Relaxed structures: Ca2PtO4

Hydrostatic pressure was applied to Ca2PtO4. The atoms and the lattice relaxed at each pressure.

Ca2PtO4 (Cmmm), relaxed in r2SCAN (VASP):
{"group": "Cmmm", "cell": {"a": 6.801, "b": 9.239, "c": 3.239}, "sites": [["Ca", "4e", 0.25, 0.25, 0], ["O", "4g", 0.1885, 0.5, 0], ["O", "4j", 0, 0.2758, 0.5], ["Pt", "2c", 0, 0.5, 0.5]]}

Ca2PtO4 (Cmmm), at 3 GPa, relaxed in HSE06 (VASP):
{"group": "Cmmm", "cell": {"a": 6.729, "b": 9.149, "c": 3.199}, "sites": [["Ca", "4e", 0.25, 0.25, 0], ["O", "4g", 0.1889, 0.5, 0], ["O", "4j", 0, 0.2765, 0.5], ["Pt", "2c", 0, 0.5, 0.5]]}

Ca2PtO4 (Cmmm), at 3 GPa, relaxed in PBEsol (VASP):
{"group": "Cmmm", "cell": {"a": 6.67, "b": 9.103, "c": 3.206}, "sites": [["Ca", "4e", 0.25, 0.25, 0], ["O", "4g", 0.1913, 0.5, 0], ["O", "4j", 0, 0.2741, 0.5], ["Pt", "2c", 0, 0.5, 0.5]]}

Ca2PtO4 (Cmmm), at 3 GPa, relaxed in r2SCAN (VASP):
{"group": "Cmmm", "cell": {"a": 6.717, "b": 9.16, "c": 3.219}, "sites": [["Ca", "4e", 0.25, 0.25, 0], ["O", "4g", 0.1912, 0.5, 0], ["O", "4j", 0, 0.2745, 0.5], ["Pt", "2c", 0, 0.5, 0.5]]}

Ca2PtO4 (Cmmm), at 6 GPa, relaxed in HSE06 (VASP):
{"group": "Cmmm", "cell": {"a": 6.654, "b": 9.079, "c": 3.181}, "sites": [["Ca", "4e", 0.25, 0.25, 0], ["O", "4g", 0.1914, 0.5, 0], ["O", "4j", 0, 0.2753, 0.5], ["Pt", "2c", 0, 0.5, 0.5]]}

Ca2PtO4 (Cmmm), at 6 GPa, relaxed in PBEsol (VASP):
{"group": "Cmmm", "cell": {"a": 6.593, "b": 9.033, "c": 3.188}, "sites": [["Ca", "4e", 0.25, 0.25, 0], ["O", "4g", 0.1939, 0.5, 0], ["O", "4j", 0, 0.2729, 0.5], ["Pt", "2c", 0, 0.5, 0.5]]}

Ca2PtO4 (Cmmm), at 6 GPa, relaxed in r2SCAN (VASP):
{"group": "Cmmm", "cell": {"a": 6.641, "b": 9.09, "c": 3.201}, "sites": [["Ca", "4e", 0.25, 0.25, 0], ["O", "4g", 0.1938, 0.5, 0], ["O", "4j", 0, 0.2734, 0.5], ["Pt", "2c", 0, 0.5, 0.5]]}

Ca2PtO4 (Cmmm), at 12 GPa, relaxed in HSE06 (VASP):
{"group": "Cmmm", "cell": {"a": 6.522, "b": 8.959, "c": 3.151}, "sites": [["Ca", "4e", 0.25, 0.25, 0], ["O", "4g", 0.1958, 0.5, 0], ["O", "4j", 0, 0.2733, 0.5], ["Pt", "2c", 0, 0.5, 0.5]]}

Ca2PtO4 (Cmmm), at 12 GPa, relaxed in PBEsol (VASP):
{"group": "Cmmm", "cell": {"a": 6.458, "b": 8.912, "c": 3.157}, "sites": [["Ca", "4e", 0.25, 0.25, 0], ["O", "4g", 0.1987, 0.5, 0], ["O", "4j", 0, 0.2708, 0.5], ["Pt", "2c", 0, 0.5, 0.5]]}

Ca2PtO4 (Cmmm), at 12 GPa, relaxed in r2SCAN (VASP):
{"group": "Cmmm", "cell": {"a": 6.507, "b": 8.97, "c": 3.171}, "sites": [["Ca", "4e", 0.25, 0.25, 0], ["O", "4g", 0.1984, 0.5, 0], ["O", "4j", 0, 0.2714, 0.5], ["Pt", "2c", 0, 0.5, 0.5]]}
